Relaxed point defects in Pb4HfTi3O12 (I4mm)

Each is one defect in a periodic cell, named by the atoms that it adds and removes. Nearby atoms may have rearranged, and its site needn't be the most stable one. Unless it was free, the lattice is the bulk crystal's, which may come from another functional.

O in place of one Hf atom (Hf3O49Pb16Ti12, charge -3, atomic moments summing to 0.9 μB), loosely relaxed in r2SCAN:
80
Lattice="-7.8724 7.8724 0 7.8724 7.8724 0 0 7.8724 -8.5682" pbc="T T T"
Ti 0.01 11.819 -8.382
Ti 3.939 11.808 -8.35
Ti 3.944 15.745 -8.393
Ti 0.01 19.67 -8.383
Ti -3.932 11.808 -8.35
Ti -3.918 15.745 -8.329
Hf 0.006 15.744 -8.223
O -1.983 11.827 -8.045
O 1.981 11.854 -8.047
O -3.911 13.75 -8.032
O 3.918 13.768 -8.046
O -3.914 17.737 -8.033
O 3.911 17.718 -8.05
O 1.981 19.639 -8.044
O -1.981 19.657 -8.046
O 0.006 10.03 -7.922
O -0.016 13.726 -7.921
O -2.013 15.746 -7.905
O 2.026 15.739 -7.947
O 5.726 15.745 -7.916
O -0.012 17.762 -7.919
O 0.007 21.459 -7.924
O -5.673 15.741 -7.794
Pb -1.799 9.691 -6.546
Pb 1.834 9.715 -6.515
Pb -6.036 13.896 -6.517
Pb 6.072 13.922 -6.549
Pb -2.041 13.664 -6.415
Pb 2.085 13.69 -6.427
Pb -2.041 17.825 -6.415
Pb 2.082 17.801 -6.428
O -3.943 11.792 -5.978
O 3.931 11.821 -5.978
O 0.03 15.745 -5.903
O -0.026 11.865 -5.782
O -3.892 15.746 -5.795
O 3.844 15.743 -5.765
O -0.024 19.625 -5.78
O -0.022 7.873 -5.719
Ti -0.024 15.744 -4.112
Ti -0.001 3.904 -4.026
Ti -3.95 7.872 -4.015
Ti 0.001 7.872 -3.954
Ti 3.962 7.873 -4.045
Hf -3.939 11.806 -4.042
Ti -0.001 11.843 -4.028
Hf 3.932 11.811 -4.041
O -1.962 15.741 -3.783
O 1.962 7.874 -3.666
O -5.957 11.833 -3.651
O 1.914 11.776 -3.656
O 0.003 13.788 -3.684
O 0 17.701 -3.682
O -0.016 5.908 -3.645
O -1.999 7.871 -3.648
O -3.976 9.792 -3.633
O -0.02 9.834 -3.647
O 3.946 9.794 -3.643
O -1.928 11.805 -3.639
O 5.944 11.814 -3.639
O -3.931 13.822 -3.644
O 3.894 13.825 -3.635
O 1.915 15.746 -3.608
Pb -1.911 5.937 -2.093
Pb 1.926 5.928 -2.114
Pb -5.887 9.78 -2.05
Pb -1.907 9.812 -2.094
Pb 1.923 9.821 -2.114
Pb 5.884 9.847 -2.036
Pb -1.993 13.781 -2.041
Pb 1.986 13.847 -2.047
O -0.412 15.746 -1.903
O -0.017 3.957 -1.603
O -4.007 7.867 -1.56
O -0.03 7.873 -1.628
O 3.982 7.87 -1.617
O -3.937 11.816 -1.59
O -0.014 11.783 -1.605
O 3.935 11.8 -1.59
O 0.581 15.747 -0.986

O in place of one Hf atom (Hf3O49Pb16Ti12, charge -5, atomic moments summing to 0.9 μB), loosely relaxed in r2SCAN:
80
Lattice="-7.8724 7.8724 0 7.8724 7.8724 0 0 7.8724 -8.5682" pbc="T T T"
Ti -3.921 11.802 -8.431
Ti 3.932 15.747 -8.411
Ti 0.015 19.67 -8.403
Ti 0.029 11.842 -8.296
Ti -3.905 15.755 -8.284
Ti 3.929 11.768 -8.219
Hf 0.009 15.742 -8.208
O 1.971 11.814 -7.953
O -2.002 11.857 -8.049
O -3.922 13.738 -8.04
O 3.919 13.796 -8.033
O 2.035 15.784 -8.008
O 5.762 15.79 -7.984
O -3.922 17.718 -7.953
O 3.928 17.729 -8.023
O -0.032 17.779 -8.001
O 1.978 19.637 -8.03
O -1.966 19.708 -8.033
O 0.06 21.505 -7.978
O -0.111 10.037 -7.872
O -5.717 15.645 -7.868
O -0.001 13.735 -7.831
O -2.011 15.732 -7.829
Pb 6.12 13.977 -6.554
Pb 1.734 9.607 -6.479
Pb -1.898 9.778 -6.441
Pb -2.049 13.67 -6.37
Pb -5.929 13.825 -6.445
Pb 2.059 17.772 -6.421
Pb 2.12 13.731 -6.324
Pb -1.952 17.793 -6.305
O 3.953 11.876 -5.96
O 0.151 15.935 -5.998
O -3.909 11.849 -5.943
O -4.088 15.626 -5.861
O -0.119 11.646 -5.847
O 3.839 15.705 -5.782
O -0.04 19.579 -5.789
O -0.041 7.879 -5.699
O 0.104 13.769 -4.28
O -1.977 15.884 -4.277
Ti -0.013 15.715 -4.166
Ti 4.045 7.898 -4.105
Ti 0.028 11.911 -4.095
Ti -0.045 3.856 -4.011
Ti -4.014 7.822 -4.004
Hf -3.912 11.827 -4.018
Hf 3.93 11.801 -3.984
Ti -0.015 7.857 -3.91
O 3.817 9.764 -3.781
O 1.888 11.715 -3.759
O -3.85 9.807 -3.718
O 5.954 11.82 -3.687
O -5.935 11.916 -3.716
O 3.954 13.827 -3.676
O 1.956 15.803 -3.663
O -0.038 5.877 -3.623
O -2 7.847 -3.611
O 1.919 7.818 -3.627
O -0.04 9.793 -3.607
O -1.896 11.862 -3.604
O -3.864 13.852 -3.612
O 0.069 17.709 -3.65
O -0.572 15.181 -2.336
Pb 1.965 9.828 -2.195
Pb -1.972 5.892 -2.118
Pb 1.893 5.947 -2.134
Pb -1.922 9.761 -2.128
Pb -5.826 9.919 -2.08
Pb -2.152 13.581 -1.79
O -0.066 7.808 -1.61
O 4.02 7.881 -1.626
O 3.911 11.772 -1.642
O -0.005 11.9 -1.615
O 0.053 3.94 -1.522
O -3.951 7.93 -1.51
Pb 6.439 9.383 -1.486
O -3.95 11.795 -1.486
Pb 1.505 14.32 -1.451
O -7.281 8.474 -1.083

O in place of one Ti atom (Hf4O49Pb16Ti11, charge +2), loosely relaxed in r2SCAN:
80
Lattice="-7.8724 7.8724 0 7.8724 7.8724 0 0 7.8724 -8.5682" pbc="T T T"
Ti -3.973 11.882 -8.486
Hf 0.007 7.89 -8.368
Ti 3.946 11.785 -8.396
Ti 3.936 15.671 -8.397
Ti 0.023 19.638 -8.387
Ti 0.012 11.869 -8.268
Ti -4.017 15.718 -8.196
O -0.052 9.929 -8.075
Hf -0.026 15.693 -8.115
O -2.086 15.754 -8.058
O 0.005 17.739 -8.149
O 3.961 17.72 -8.142
O -1.977 19.707 -8.058
O -2.027 11.782 -7.963
O 1.951 11.852 -8.008
O 2.051 15.695 -7.976
O 5.875 15.78 -7.956
O -3.981 17.752 -8.037
O 2.02 19.681 -8.019
O -3.984 13.732 -7.897
O 3.984 13.769 -7.949
O 0.016 21.63 -7.882
O -0.067 13.68 -7.716
O -5.96 15.754 -7.639
Pb -2.204 9.917 -6.646
Pb 5.87 13.643 -6.423
Pb 2.082 13.691 -6.371
Pb -2.085 17.765 -6.408
Pb 2.098 17.751 -6.438
Pb 2.027 9.957 -6.318
Pb -5.95 13.707 -6.337
Pb -2.083 13.65 -6.301
O 3.98 11.77 -5.958
O 0.013 19.537 -6.024
O -3.819 15.829 -5.931
O -0.061 15.812 -5.922
O -3.689 11.41 -5.841
O -0.084 11.718 -5.849
O 4.131 16.026 -5.818
O -0.381 8.889 -5.727
O -0.321 8.562 -4.417
Ti -7.744 11.671 -4.261
Ti -4.041 7.859 -4.059
Ti 4.037 7.864 -4.14
Ti 0.01 11.9 -4.089
Ti -0.014 15.773 -4.123
Hf 3.94 11.835 -3.981
O 0.285 5.69 -3.943
O -5.892 11.537 -3.882
Hf -3.843 11.706 -3.864
O 3.564 13.833 -3.938
O 1.901 11.543 -3.759
O -3.867 13.765 -3.847
O 0.14 13.782 -3.848
O 1.92 15.949 -3.812
O 2.245 7.948 -3.728
O 4.173 9.806 -3.675
O 5.993 12.042 -3.697
O -1.876 15.64 -3.664
O -0.178 17.709 -3.73
O -0.133 9.732 -3.602
O -1.828 11.84 -3.599
O -3.804 9.694 -3.432
O -2.365 7.565 -3.156
Pb -1.263 5.932 -2.495
Pb 2.008 6.092 -2.318
Pb 1.959 9.666 -2.228
Pb -5.895 9.721 -2.069
Pb 5.946 9.777 -2.119
Pb -1.88 13.773 -2.104
Pb 1.933 13.825 -2.087
Pb -1.962 9.531 -1.902
O 3.95 11.975 -1.69
O 0.122 15.692 -1.71
O 4.015 7.762 -1.581
O -3.937 11.833 -1.62
O 0.06 11.867 -1.582
O -0.188 4.268 -1.493
O -0.052 7.462 -1.513
O -4.401 7.849 -1.353

O in place of one Ti atom (Hf4O49Pb16Ti11, charge +4), loosely relaxed in r2SCAN:
80
Lattice="-7.8724 7.8724 0 7.8724 7.8724 0 0 7.8724 -8.5682" pbc="T T T"
Ti -3.953 11.852 -8.495
Hf 0.005 7.877 -8.398
Ti 3.933 11.863 -8.401
Ti -3.884 15.744 -8.421
O 0.021 17.779 -8.352
Ti 0.13 11.902 -8.338
Ti 0.066 19.721 -8.294
O -1.975 15.71 -8.181
Ti 3.915 15.725 -8.196
O -2.022 19.709 -8.151
O -1.919 11.844 -8.136
O -3.934 13.732 -8.051
Hf 0.079 15.743 -8.051
O 5.846 15.743 -8.079
O -3.974 17.72 -8.123
O -0.04 9.91 -8.026
O 3.882 13.798 -7.971
O 2.037 19.692 -7.96
O 1.973 11.762 -7.856
O -5.862 15.72 -7.938
O 4.049 17.783 -7.936
O 0.088 13.688 -7.752
O 2.093 15.875 -7.685
O 0.016 21.681 -7.711
Pb -1.965 10.137 -6.63
Pb -2.102 17.822 -6.467
Pb 2.095 9.868 -6.406
Pb -2.016 13.664 -6.365
Pb -5.802 13.794 -6.44
Pb 5.876 13.724 -6.331
Pb 2.213 17.825 -6.274
Pb 2.095 13.688 -6.245
O 3.967 11.692 -5.963
O -3.807 15.762 -6.002
O -0.113 19.444 -6.041
O -0.05 15.862 -5.918
O -3.517 11.59 -5.823
O 4.016 15.814 -5.845
O -1.072 8.261 -5.709
O -0.308 11.497 -5.678
O -0.761 8.261 -4.392
Ti -0.102 19.478 -4.265
Ti -3.745 15.639 -4.239
Ti -4.024 7.882 -4.084
Ti 0.02 15.743 -4.113
Hf 3.89 11.76 -3.986
O -0.302 5.604 -3.892
Ti 0.012 11.867 -3.926
O 1.895 12.134 -3.899
O -3.593 13.799 -3.905
O -0.241 13.81 -3.859
O 1.957 15.537 -3.858
O 2.178 7.505 -3.803
O 5.926 11.437 -3.763
Hf -3.822 11.767 -3.843
O -5.931 11.978 -3.85
O 4.172 13.812 -3.781
O 3.635 9.7 -3.689
O -1.939 15.981 -3.735
O 0.208 17.664 -3.66
O -1.943 8.071 -3.568
O -4.149 9.755 -3.645
O -1.858 11.633 -3.345
O 0.313 10.131 -2.999
Pb 1.43 5.856 -2.661
Pb 1.976 9.128 -2.33
Pb -1.946 5.965 -2.209
Pb 5.932 9.758 -2.093
Pb 1.96 13.822 -2.072
Pb -5.873 9.791 -2.028
Pb -1.842 13.791 -2.028
Pb -1.723 9.853 -1.783
O 3.872 11.775 -1.704
O 0.049 15.623 -1.743
O -3.981 7.821 -1.63
O -4.136 11.925 -1.629
O 0.334 4.247 -1.547
O 0.589 7.514 -1.473
O 3.643 8.074 -1.449
O 0.04 12.286 -1.443

O in place of one Ti atom (Hf4O49Pb16Ti11, charge -2), loosely relaxed in r2SCAN:
80
Lattice="-7.8724 7.8724 0 7.8724 7.8724 0 0 7.8724 -8.5682" pbc="T T T"
Ti -3.94 11.81 -8.413
Ti 3.919 11.77 -8.425
Ti 3.914 15.726 -8.359
Ti 0.024 11.786 -8.3
Ti -3.955 15.754 -8.338
Ti -0.015 19.706 -8.285
Hf -0.048 7.864 -8.229
Hf -0.015 15.745 -8.17
O 3.875 17.758 -8.063
O 1.975 11.785 -8
O -2.029 11.862 -8.036
O -0.022 13.702 -7.961
O 3.916 13.738 -8.035
O -3.997 13.779 -7.952
O 2.015 15.735 -7.977
O 5.798 15.758 -7.953
O -3.954 17.725 -7.99
O -0.009 17.791 -7.997
O -2.005 19.673 -8.012
O 1.961 19.733 -7.96
O -0.03 9.891 -7.917
O -2.059 15.734 -7.941
O -5.89 15.768 -7.86
O -0.026 21.616 -7.809
Pb -2.041 9.923 -6.368
Pb -2.097 13.697 -6.41
Pb 2.04 13.66 -6.44
Pb 5.756 13.652 -6.371
Pb -2.103 17.789 -6.404
Pb 2.041 17.834 -6.438
Pb 1.945 9.799 -6.257
Pb -5.816 13.71 -6.34
O -0.199 8.294 -5.91
O -3.994 11.837 -5.906
O -0.011 11.814 -5.915
O 3.973 11.83 -5.903
O -0.025 15.748 -5.898
O 3.832 15.702 -5.941
O -3.932 15.755 -5.869
O -0.025 19.594 -5.884
O -0.755 7.573 -4.776
O -1.9 8.323 -4.197
Ti 3.845 15.713 -4.171
Ti 0.027 3.825 -4.088
Ti 3.955 7.866 -4.078
Ti 0.033 11.886 -4.119
Ti -0.028 15.727 -4.106
Hf -3.921 11.774 -3.928
Hf 3.956 11.839 -3.925
O 1.961 12.126 -3.765
O 4.285 13.91 -3.766
O 1.98 15.639 -3.754
O 2.141 7.847 -3.673
O -3.911 9.705 -3.706
O 3.911 9.815 -3.706
O -5.937 11.651 -3.701
O -1.88 11.797 -3.702
O -3.855 13.805 -3.724
O -0.075 13.839 -3.681
O -1.935 15.788 -3.69
O 0.013 5.598 -3.588
O 0.192 10.125 -3.619
O 5.986 11.651 -3.633
O 0.05 17.603 -3.64
Pb -1.627 9.696 -2.261
Pb 1.768 6.101 -2.24
Pb 1.865 9.587 -2.185
Pb -1.724 5.835 -2.111
Pb -5.902 9.744 -2.106
Pb 5.97 9.756 -2.1
Pb -1.941 13.815 -2.113
Pb 1.827 13.803 -2.039
O -0.002 7.858 -1.568
O 3.982 7.861 -1.553
O -3.94 11.745 -1.637
O 3.931 11.898 -1.636
O 0.016 15.681 -1.605
O -0.048 3.838 -1.491
O -3.99 7.858 -1.526
O 0.005 11.999 -1.477

O in place of one Ti atom (Hf4O49Pb16Ti11, charge -4), loosely relaxed in r2SCAN:
80
Lattice="-7.8724 7.8724 0 7.8724 7.8724 0 0 7.8724 -8.5682" pbc="T T T"
Ti -3.979 11.827 -8.469
Ti 4.027 11.82 -8.369
Ti 3.913 15.745 -8.399
Ti -3.903 15.746 -8.312
Hf 0.009 15.813 -8.271
Ti 0.012 19.746 -8.341
Hf 0.015 7.936 -8.184
O 2.175 11.88 -8.051
O -4.012 13.786 -8.057
O 4.083 13.817 -8.065
O -2.208 11.769 -7.98
O 0.043 13.814 -7.969
O -2.015 15.723 -7.992
O 2.037 15.735 -8.02
O 5.846 15.896 -7.97
O -3.852 17.744 -7.969
O 0.002 17.825 -7.988
O 3.829 17.752 -8.033
O 1.943 19.728 -8.025
O -5.826 15.844 -7.931
O -1.918 19.705 -7.889
O -0.019 21.632 -7.909
O 0.018 9.937 -7.476
Pb -1.786 13.518 -6.555
Pb -2.162 9.976 -6.419
Pb 2.156 9.962 -6.373
Pb 1.837 13.557 -6.437
Pb -5.77 13.704 -6.357
Pb 5.834 13.787 -6.362
Pb 2.016 17.874 -6.369
Pb -1.953 17.856 -6.318
O 3.914 11.845 -5.959
O -0.025 7.882 -5.901
O -3.938 15.762 -5.879
O -0.003 15.799 -5.896
O 3.966 15.788 -5.87
O 0.13 19.623 -5.864
O -4.118 11.809 -5.847
O 0.033 11.936 -5.716
Ti -3.913 7.879 -4.108
Ti 0.06 7.854 -4.118
Ti 3.959 7.864 -4.103
Ti -0.041 15.777 -4.103
Ti 0.008 4.022 -4.029
O 5.939 11.646 -3.974
Ti -0.002 11.815 -3.961
Hf 3.931 11.827 -3.977
O -0.154 5.952 -3.931
Hf -3.966 11.89 -3.869
O 1.932 7.897 -3.815
O -1.953 15.787 -3.764
O -1.972 7.969 -3.718
O -3.949 9.793 -3.677
O 3.81 9.788 -3.75
O 0.019 9.853 -3.682
O -1.923 11.778 -3.679
O -0.028 13.814 -3.704
O -3.883 13.882 -3.743
O 4.035 13.857 -3.735
O 1.986 15.705 -3.717
O 0.064 17.654 -3.664
O -5.983 11.818 -3.596
O 1.905 11.872 -3.639
Pb 1.994 9.634 -2.172
Pb -1.909 9.767 -2.17
Pb -1.871 6.013 -2.089
Pb -5.892 9.681 -2.139
Pb 1.826 13.896 -2.093
Pb -1.878 13.981 -2.096
O -0.294 4.146 -2.016
Pb 6.138 10.113 -1.961
O -0.032 7.823 -1.674
O 4.012 11.811 -1.71
O 3.914 7.926 -1.591
O -3.868 11.798 -1.609
O -0.052 11.935 -1.551
O 0.034 15.503 -1.637
O -3.954 7.922 -1.521
Pb 1.48 5.368 -1.379
O 0.089 2.01 -0.359

O in place of one Ti atom (Hf4O49Pb16Ti11, charge +1, atomic moments summing to 0.9 μB), loosely relaxed in r2SCAN:
80
Lattice="-7.8724 7.8724 0 7.8724 7.8724 0 0 7.8724 -8.5682" pbc="T T T"
Hf -0.009 7.902 -8.371
Ti -3.94 11.843 -8.422
Ti 3.934 11.804 -8.432
Ti 0.008 19.655 -8.415
Ti -0.032 11.876 -8.267
Ti 3.973 15.729 -8.335
Ti -4.012 15.729 -8.243
O -0.035 9.939 -8.081
O 1.965 11.849 -8.06
Hf -0.024 15.703 -8.107
O 3.948 17.734 -8.085
O -0.005 17.75 -8.13
O 1.985 19.695 -8.055
O -4.005 13.769 -7.954
O 3.986 13.753 -7.993
O -2.084 15.748 -7.988
O 2.041 15.697 -8.04
O -3.952 17.76 -8.037
O -1.976 19.705 -8.049
O -2.021 11.844 -7.949
O 5.889 15.742 -7.885
O 0.011 21.626 -7.923
O -5.932 15.772 -7.771
O -0.04 13.694 -7.715
Pb 2.082 17.802 -6.47
Pb -2.104 9.966 -6.415
Pb 2.051 9.999 -6.377
Pb -5.914 13.69 -6.368
Pb 2.108 13.716 -6.389
Pb 5.863 13.663 -6.442
Pb -2.089 17.792 -6.431
Pb -2.13 13.714 -6.34
O 0.036 19.547 -5.994
O -3.945 11.722 -5.931
O 0.01 11.718 -5.856
O 3.952 11.779 -5.924
O -3.88 15.813 -5.901
O -0.038 15.822 -5.91
O 3.904 15.767 -5.88
O -0.026 8.509 -5.643
O -0.086 8.397 -4.335
Ti -7.758 11.685 -4.229
Ti 4.029 7.88 -4.112
Ti 0.024 11.92 -4.095
Ti 3.777 15.693 -4.107
Ti -0.028 15.781 -4.111
Hf -3.882 11.745 -3.965
Hf 3.924 11.828 -3.953
O 0.307 5.692 -3.899
O -5.917 11.545 -3.78
O -3.865 13.787 -3.756
O 0.141 13.777 -3.84
O 3.529 13.808 -3.815
O -0.122 9.646 -3.671
O 4.183 9.808 -3.653
O 1.89 11.52 -3.701
O -1.84 11.785 -3.706
O 5.979 12.06 -3.706
O -1.888 15.635 -3.684
O 1.887 15.928 -3.745
O -0.183 17.715 -3.707
O 2.264 7.956 -3.607
O -3.816 9.705 -3.616
O -2.314 7.582 -3.372
Pb -1.297 5.957 -2.518
Pb 2.002 6.093 -2.259
Pb -5.904 9.747 -2.086
Pb 1.982 9.696 -2.141
Pb 5.934 9.773 -2.069
Pb -1.925 13.775 -2.115
Pb -2.037 9.521 -2.007
Pb 1.933 13.832 -2.042
O -3.907 11.787 -1.653
O 0.047 15.703 -1.712
O 0.015 11.84 -1.613
O 3.954 11.902 -1.646
O -0.229 4.276 -1.494
O -0.128 7.475 -1.504
O 4.095 7.832 -1.525
O -4.248 7.896 -1.433

O in place of one Ti atom (Hf4O49Pb16Ti11, charge +5, atomic moments summing to 0.9 μB), loosely relaxed in r2SCAN:
80
Lattice="-7.8724 7.8724 0 7.8724 7.8724 0 0 7.8724 -8.5682" pbc="T T T"
Ti -3.969 11.87 -8.514
Hf 0.009 7.874 -8.408
Ti 3.938 11.852 -8.39
Ti -3.878 15.737 -8.427
O 0.031 17.778 -8.366
Ti 0.134 11.913 -8.344
Ti 0.076 19.723 -8.296
O -1.928 11.849 -8.168
O -1.971 15.719 -8.2
Ti 3.896 15.724 -8.193
O -2.017 19.685 -8.18
Hf 0.075 15.739 -8.057
O -3.973 17.725 -8.138
O -0.051 9.92 -7.97
O -3.943 13.735 -8.041
O 3.932 13.823 -7.964
O 5.851 15.875 -7.972
O 4.015 17.812 -7.953
O 2.03 19.717 -7.961
O 1.972 11.777 -7.853
O -5.874 15.738 -7.937
O 0.08 13.684 -7.742
O 2.094 15.872 -7.673
O -0.019 21.689 -7.738
Pb -1.986 10.109 -6.731
Pb -2.102 17.811 -6.458
Pb 2.095 9.867 -6.411
Pb -2.018 13.641 -6.353
Pb -5.817 13.814 -6.442
Pb 5.868 13.718 -6.313
Pb 2.213 17.827 -6.274
Pb 2.097 13.693 -6.249
O 3.998 11.715 -5.975
O -3.818 15.766 -6.015
O -0.134 19.463 -6.047
O -0.063 15.86 -5.933
O -3.448 11.49 -5.788
O 4.039 15.885 -5.83
O -0.401 11.438 -5.677
O -0.922 8.298 -5.632
O -0.717 8.171 -4.307
Ti -3.759 15.623 -4.253
Ti -0.104 19.476 -4.272
Ti -4.062 7.882 -4.071
Ti -0.008 15.744 -4.131
Hf 3.885 11.772 -3.999
O -0.297 5.607 -3.881
Ti -0.004 11.84 -3.937
O -5.928 11.981 -3.85
O 1.883 12.119 -3.945
O -3.59 13.78 -3.946
O -0.245 13.795 -3.87
O 1.947 15.533 -3.892
O 2.173 7.499 -3.816
Hf -3.813 11.749 -3.818
O 4.208 13.833 -3.801
O -1.951 15.978 -3.755
O 3.64 9.708 -3.685
O 5.925 11.454 -3.742
O 0.207 17.661 -3.681
O -1.872 8.095 -3.579
O -4.126 9.739 -3.599
O -1.855 11.653 -3.298
O 0.302 10.098 -3.041
Pb 1.438 5.867 -2.66
Pb 1.967 9.114 -2.353
Pb -1.961 5.884 -2.155
Pb 5.907 9.741 -2.102
Pb 1.941 13.813 -2.088
Pb -5.883 9.801 -2.017
Pb -1.85 13.784 -2.038
O 0.045 15.628 -1.754
Pb -1.714 9.898 -1.702
O 3.864 11.817 -1.728
O 0.331 4.251 -1.554
O -3.987 7.799 -1.633
O -4.146 11.934 -1.618
O 0.607 7.509 -1.473
O 0.05 12.263 -1.455
O 3.639 8.073 -1.445

O in place of one Ti atom (Hf4O49Pb16Ti11, charge +3, atomic moments summing to 0.9 μB), loosely relaxed in r2SCAN:
80
Lattice="-7.8724 7.8724 0 7.8724 7.8724 0 0 7.8724 -8.5682" pbc="T T T"
Ti -3.973 11.851 -8.486
Hf -0.007 7.866 -8.376
Ti 0.093 11.848 -8.376
Ti 3.94 11.831 -8.397
Ti -3.889 15.734 -8.397
O -1.99 15.71 -8.152
Ti 3.89 15.73 -8.249
O -0.034 17.814 -8.209
Ti 0.057 19.745 -8.243
O -1.951 11.82 -8.128
O 5.826 15.734 -8.087
Hf 0.064 15.764 -8.088
O -3.961 17.724 -8.086
O -2.025 19.737 -8.086
O -0.057 9.883 -7.987
O -3.945 13.729 -8.025
O 3.863 13.793 -7.99
O 4.021 17.764 -7.958
O 1.968 11.75 -7.903
O 0.067 13.695 -7.879
O -5.874 15.731 -7.896
O 2.025 19.694 -7.929
O 2.075 15.854 -7.702
O 0.013 21.689 -7.667
Pb -1.998 10.113 -6.63
Pb 2.098 9.876 -6.411
Pb -2.004 13.666 -6.408
Pb -5.818 13.809 -6.378
Pb -2.051 17.839 -6.444
Pb 2.064 13.677 -6.321
Pb 5.818 13.723 -6.342
Pb 2.172 17.823 -6.283
O 3.961 11.732 -5.954
O -3.791 15.754 -6.009
O -0.097 19.5 -5.977
O -0.064 15.842 -5.918
O -3.539 11.562 -5.836
O 4.015 15.81 -5.845
O -1.047 8.247 -5.725
O -0.291 11.552 -5.746
O -0.721 8.216 -4.416
Ti -3.767 15.631 -4.247
Ti -0.031 19.532 -4.195
Ti -4.023 7.866 -4.085
Ti 0.003 15.751 -4.12
Hf 3.901 11.792 -3.975
Ti 0.014 11.899 -3.993
O 2.172 7.557 -3.901
Hf -3.826 11.739 -3.856
O -5.908 11.835 -3.862
O 1.905 12.166 -3.909
O -3.641 13.782 -3.901
O 1.958 15.564 -3.851
O -0.145 5.623 -3.797
O -0.234 13.821 -3.842
O 4.198 13.833 -3.761
O 3.677 9.733 -3.68
O 5.942 11.524 -3.72
O -1.951 15.951 -3.718
O -1.896 8.052 -3.594
O -4.06 9.722 -3.616
O 0.15 17.64 -3.649
O -1.842 11.649 -3.392
O 0.302 10.195 -3.075
Pb 1.651 5.852 -2.493
Pb 1.943 9.131 -2.428
Pb -1.832 5.947 -2.225
Pb -5.881 9.78 -2.056
Pb 5.979 9.796 -2.117
Pb 1.952 13.823 -2.068
Pb -1.847 13.787 -2.048
Pb -1.682 9.851 -1.845
O 3.833 11.798 -1.69
O 0.055 15.609 -1.719
O 0.182 4.006 -1.574
O -3.997 7.817 -1.596
O -4.058 11.858 -1.628
O 0.478 7.729 -1.509
O 3.598 8.034 -1.485
O 0.022 12.283 -1.396

O in place of one Ti atom (Hf4O49Pb16Ti11, charge -1, atomic moments summing to 0.9 μB), loosely relaxed in r2SCAN:
80
Lattice="-7.8724 7.8724 0 7.8724 7.8724 0 0 7.8724 -8.5682" pbc="T T T"
Ti -3.948 11.819 -8.416
Ti 3.922 11.774 -8.435
Ti -3.951 15.734 -8.368
Hf -0.037 7.868 -8.287
Ti 0.018 11.777 -8.296
Ti 3.935 15.745 -8.345
Ti 0.002 19.71 -8.267
Hf -0.008 15.742 -8.184
O -2.026 11.84 -8.023
O 1.985 11.768 -8.006
O -0.016 13.699 -7.971
O 3.921 13.732 -8.028
O -3.989 13.772 -7.972
O 2.029 15.733 -7.971
O -3.964 17.721 -7.998
O -0.025 17.789 -7.989
O 3.904 17.753 -8.044
O -2.011 19.676 -8.008
O 1.97 19.724 -7.977
O -0.034 9.873 -7.901
O -2.059 15.734 -7.947
O 5.828 15.744 -7.896
O -5.891 15.759 -7.884
O -0.02 21.628 -7.813
Pb -2.08 9.991 -6.397
Pb 5.708 13.602 -6.413
Pb -2.09 13.712 -6.4
Pb 2.033 13.679 -6.423
Pb -2.079 17.769 -6.392
Pb 2.046 17.824 -6.416
Pb 2.071 9.877 -6.348
Pb -5.813 13.732 -6.346
O -3.968 11.8 -5.918
O -0.018 11.829 -5.926
O 3.945 11.818 -5.905
O -0.034 15.746 -5.902
O 3.833 15.712 -5.893
O -3.939 15.761 -5.881
O -0.021 19.598 -5.895
O -0.179 8.242 -5.738
O -0.848 7.541 -4.811
O -1.835 8.292 -4.169
Ti 0.021 3.836 -4.104
Ti 3.947 7.867 -4.093
Ti 0.029 11.883 -4.139
Ti -0.048 15.73 -4.107
Ti 3.795 15.714 -4.121
Hf -3.917 11.774 -3.942
Hf 3.955 11.837 -3.925
O 1.952 12.104 -3.754
O 1.957 15.638 -3.752
O 2.141 7.836 -3.667
O -3.891 9.702 -3.686
O 3.925 9.809 -3.707
O -5.935 11.643 -3.705
O -1.883 11.809 -3.691
O -3.851 13.806 -3.732
O -0.079 13.835 -3.693
O 4.264 13.903 -3.742
O -1.942 15.789 -3.709
O 0.048 17.612 -3.664
O 0.021 5.612 -3.591
O 0.155 10.121 -3.61
O 5.986 11.658 -3.645
Pb 1.78 6.095 -2.225
Pb 1.849 9.59 -2.204
Pb -1.626 9.811 -2.186
Pb -1.723 5.85 -2.103
Pb -5.942 9.778 -2.114
Pb 5.959 9.77 -2.115
Pb -1.946 13.822 -2.125
Pb 1.81 13.785 -2.053
O -3.974 7.846 -1.551
O -0.006 7.868 -1.57
O -3.931 11.745 -1.643
O 3.928 11.892 -1.636
O 0 15.689 -1.637
O -0.034 3.813 -1.486
O 4.023 7.86 -1.532
O -0.015 11.974 -1.464
